Relaxed structures from a DFT study of Cr on Au's site in Au (Fm-3m)

They can include metastable forms and reference structures, such as a clean host or a free molecule. Learned potentials proposed many of the starting structures, and made any amorphous part.

A periodic cell (Au215Cr, net moment 4.4 μB), relaxed in r2SCAN:
216
Lattice="0 12.3734 12.3734 12.3734 0 12.3734 12.3734 12.3734 0" pbc="T T T"
Cr 0 0 0
Au 2.04 2.04 0
Au 4.123 4.123 0
Au 6.187 6.187 0
Au 8.25 8.25 0
Au 10.334 10.334 0
Au 2.04 0 2.04
Au 0 2.04 2.04
Au 12.373 10.334 2.04
Au 10.334 12.373 2.04
Au 4.12 2.061 2.061
Au 2.061 4.12 2.061
Au 6.186 4.124 2.062
Au 4.124 6.186 2.062
Au 8.249 6.187 2.062
Au 6.187 8.249 2.062
Au 10.313 8.254 2.061
Au 8.254 10.313 2.061
Au 4.123 0 4.123
Au 2.061 2.061 4.12
Au 6.186 2.062 4.124
Au 0 4.123 4.123
Au 4.124 4.124 4.124
Au 8.249 4.124 4.124
Au 2.062 6.186 4.124
Au 6.187 6.187 4.124
Au 10.311 6.187 4.124
Au 4.124 8.249 4.124
Au 8.249 8.249 4.124
Au 12.373 8.25 4.123
Au 6.187 10.311 4.124
Au 10.313 10.313 4.12
Au 14.434 10.313 4.12
Au 8.25 12.373 4.123
Au 12.373 12.373 4.13
Au 10.313 14.434 4.12
Au 6.187 0 6.187
Au 4.124 2.062 6.186
Au 8.249 2.062 6.187
Au 2.062 4.124 6.186
Au 6.187 4.124 6.187
Au 10.311 4.124 6.187
Au 0 6.187 6.187
Au 4.124 6.187 6.187
Au 8.249 6.187 6.187
Au 12.373 6.187 6.187
Au 2.062 8.249 6.187
Au 6.187 8.249 6.187
Au 10.311 8.249 6.186
Au 14.436 8.249 6.186
Au 4.124 10.311 6.187
Au 8.249 10.311 6.186
Au 12.373 10.31 6.186
Au 16.498 10.311 6.186
Au 6.187 12.373 6.187
Au 10.31 12.373 6.186
Au 14.436 12.373 6.186
Au 8.249 14.436 6.186
Au 12.373 14.436 6.186
Au 10.311 16.498 6.186
Au 8.25 0 8.25
Au 6.187 2.062 8.249
Au 4.124 4.124 8.249
Au 8.249 4.124 8.249
Au 12.373 4.123 8.25
Au 2.062 6.187 8.249
Au 6.187 6.187 8.249
Au 10.311 6.186 8.249
Au 14.436 6.186 8.249
Au 0 8.25 8.25
Au 4.124 8.249 8.249
Au 8.249 8.249 8.249
Au 12.373 8.249 8.249
Au 16.498 8.249 8.249
Au 6.186 10.311 8.249
Au 10.311 10.311 8.249
Au 14.435 10.311 8.249
Au 18.561 10.311 8.249
Au 4.123 12.373 8.25
Au 8.249 12.373 8.249
Au 12.373 12.373 8.248
Au 16.498 12.373 8.249
Au 6.186 14.436 8.249
Au 10.311 14.435 8.249
Au 14.435 14.435 8.249
Au 8.249 16.498 8.249
Au 12.373 16.498 8.249
Au 10.311 18.561 8.249
Au 10.313 2.061 8.254
Au 2.061 10.313 8.254
Au 10.334 0 10.334
Au 12.373 2.04 10.334
Au 8.254 2.061 10.313
Au 6.187 4.124 10.311
Au 10.313 4.12 10.313
Au 14.434 4.12 10.313
Au 4.124 6.187 10.311
Au 8.249 6.186 10.311
Au 12.373 6.186 10.31
Au 16.498 6.186 10.311
Au 6.186 8.249 10.311
Au 10.311 8.249 10.311
Au 14.435 8.249 10.311
Au 18.561 8.249 10.311
Au 2.061 8.254 10.313
Au 0 10.334 10.334
Au 4.12 10.313 10.313
Au 8.249 10.311 10.311
Au 12.373 10.311 10.311
Au 16.498 10.311 10.311
Au 20.627 10.313 10.313
Au 2.04 12.373 10.334
Au 6.186 12.373 10.31
Au 10.311 12.373 10.311
Au 14.436 12.373 10.311
Au 18.561 12.373 10.31
Au 4.12 14.434 10.313
Au 8.249 14.435 10.311
Au 12.373 14.436 10.311
Au 16.498 14.435 10.311
Au 6.186 16.498 10.311
Au 10.311 16.498 10.311
Au 14.435 16.498 10.311
Au 8.249 18.561 10.311
Au 12.373 18.561 10.31
Au 10.313 20.627 10.313
Au 10.334 2.04 12.373
Au 8.25 4.123 12.373
Au 12.373 4.13 12.373
Au 6.187 6.187 12.373
Au 10.31 6.186 12.373
Au 14.436 6.186 12.373
Au 4.123 8.25 12.373
Au 8.249 8.249 12.373
Au 12.373 8.248 12.373
Au 16.498 8.249 12.373
Au 2.04 10.334 12.373
Au 6.186 10.31 12.373
Au 10.311 10.311 12.373
Au 14.436 10.311 12.373
Au 18.561 10.31 12.373
Au 4.13 12.373 12.373
Au 8.248 12.373 12.373
Au 12.373 12.373 12.373
Au 16.498 12.373 12.373
Au 20.617 12.373 12.373
Au 6.186 14.436 12.373
Au 10.311 14.436 12.373
Au 14.436 14.436 12.373
Au 18.561 14.436 12.373
Au 8.249 16.498 12.373
Au 12.373 16.498 12.373
Au 16.498 16.498 12.373
Au 10.31 18.561 12.373
Au 14.436 18.561 12.373
Au 12.373 20.617 12.373
Au 10.313 4.12 14.434
Au 8.249 6.186 14.436
Au 12.373 6.186 14.436
Au 6.186 8.249 14.436
Au 10.311 8.249 14.435
Au 14.435 8.249 14.435
Au 4.12 10.313 14.434
Au 8.249 10.311 14.435
Au 12.373 10.311 14.436
Au 16.498 10.311 14.435
Au 6.186 12.373 14.436
Au 10.311 12.373 14.436
Au 14.436 12.373 14.436
Au 18.561 12.373 14.436
Au 8.249 14.435 14.435
Au 12.373 14.436 14.436
Au 16.498 14.435 14.435
Au 20.627 14.434 14.434
Au 10.311 16.498 14.435
Au 14.435 16.498 14.435
Au 18.561 16.498 14.436
Au 12.373 18.561 14.436
Au 16.498 18.561 14.436
Au 14.434 20.627 14.434
Au 10.311 6.186 16.498
Au 8.249 8.249 16.498
Au 12.373 8.249 16.498
Au 6.186 10.311 16.498
Au 10.311 10.311 16.498
Au 14.435 10.311 16.498
Au 8.249 12.373 16.498
Au 12.373 12.373 16.498
Au 16.498 12.373 16.498
Au 10.311 14.435 16.498
Au 14.435 14.435 16.498
Au 18.561 14.436 16.498
Au 12.373 16.498 16.498
Au 16.498 16.498 16.498
Au 20.623 16.498 16.498
Au 14.436 18.561 16.498
Au 18.56 18.56 16.498
Au 16.498 20.623 16.498
Au 10.311 8.249 18.561
Au 8.249 10.311 18.561
Au 12.373 10.31 18.561
Au 10.31 12.373 18.561
Au 14.436 12.373 18.561
Au 12.373 14.436 18.561
Au 16.498 14.436 18.561
Au 14.436 16.498 18.561
Au 18.56 16.498 18.56
Au 16.498 18.56 18.56
Au 20.623 18.56 18.56
Au 18.56 20.623 18.56
Au 10.313 10.313 20.627
Au 12.373 12.373 20.617
Au 14.434 14.434 20.627
Au 16.498 16.498 20.623
Au 18.56 18.56 20.623
Au 20.623 20.623 20.623
